Relaxed crystal structures

CsCaCrF6 (Imma), relaxed in r2SCAN+U:
{"group": "Imma", "cell": {"a": 7.841, "b": 7.592, "c": 10.516}, "sites": [["Cr", "4a", 0, 0, 0], ["Ca", "4c", 0.25, 0.25, 0.25], ["Cs", "4e", 0, 0.25, 0.6427], ["F", "4e", 0, 0.25, 0.974], ["F", "4e", 0, 0.25, 0.3481], ["F", "16j", 0.1712, 0.0192, 0.127]]}

CrSbF8 (C2/c), relaxed in r2SCAN+U:
{"group": "C2/c", "cell": {"a": 9.512, "b": 13.834, "c": 5.047, "beta": 80.78}, "sites": [["Cr", "4e", 0, 0.0559, 0.25], ["Sb", "4d", 0.25, 0.25, 0.5], ["F", "8f", 0.1067, 0.042, 0.8955], ["F", "8f", 0.1217, 0.1541, 0.3656], ["F", "8f", 0.137, 0.247, 0.8384], ["F", "8f", 0.1414, 0.351, 0.4004]]}

CrTaF8 (C2/c), relaxed in r2SCAN+U:
{"group": "C2/c", "cell": {"a": 9.468, "b": 13.858, "c": 5.047, "beta": 80.66}, "sites": [["Cr", "4e", 0, 0.056, 0.25], ["Ta", "4d", 0.25, 0.25, 0.5], ["F", "8f", 0.1072, 0.0418, 0.8952], ["F", "8f", 0.1224, 0.1536, 0.3655], ["F", "8f", 0.1363, 0.2446, 0.8418], ["F", "8f", 0.1383, 0.3513, 0.4045]]}

BiCrF8 (C2/c), relaxed in r2SCAN+U:
{"group": "C2/c", "cell": {"a": 9.63, "b": 14.284, "c": 5.066, "beta": 79.94}, "sites": [["Cr", "4e", 0, 0.0538, 0.25], ["Bi", "4d", 0.25, 0.25, 0.5], ["F", "8f", 0.1056, 0.0416, 0.893], ["F", "8f", 0.1213, 0.1475, 0.3596], ["F", "8f", 0.1298, 0.2463, 0.8581], ["F", "8f", 0.1341, 0.3512, 0.3937]]}

CrSbF8 (C2221), relaxed in r2SCAN+U:
{"group": "C222_1", "cell": {"a": 5.255, "b": 20.965, "c": 5.181}, "sites": [["Cr", "4a", 0.7524, 0, 0], ["Sb", "4b", 0, 0.1579, 0.25], ["F", "4b", 0, 0.9788, 0.25], ["F", "4b", 0, 0.4798, 0.25], ["F", "8c", 0.7692, 0.087, 0.1193], ["F", "8c", 0.2277, 0.2149, 0.3956], ["F", "8c", 0.1862, 0.1445, 0.9497]]}

CrSbF8 (C2/m), relaxed in r2SCAN+U:
{"group": "C2/m", "cell": {"a": 10.254, "b": 5.899, "c": 11.29, "beta": 69.91}, "sites": [["Cr", "4e", 0.25, 0.25, 0], ["Sb", "4i", 0.1945, 0, 0.3164], ["F", "4i", 0.3772, 0, 0.9588], ["F", "4i", 0.1241, 0, 0.0263], ["F", "8j", 0.2419, 0.2277, 0.1727], ["F", "4i", 0.3847, 0, 0.2847], ["F", "4i", 1.0192, 0, 0.3016], ["F", "8j", 0.1561, 0.2404, 0.4284]]}
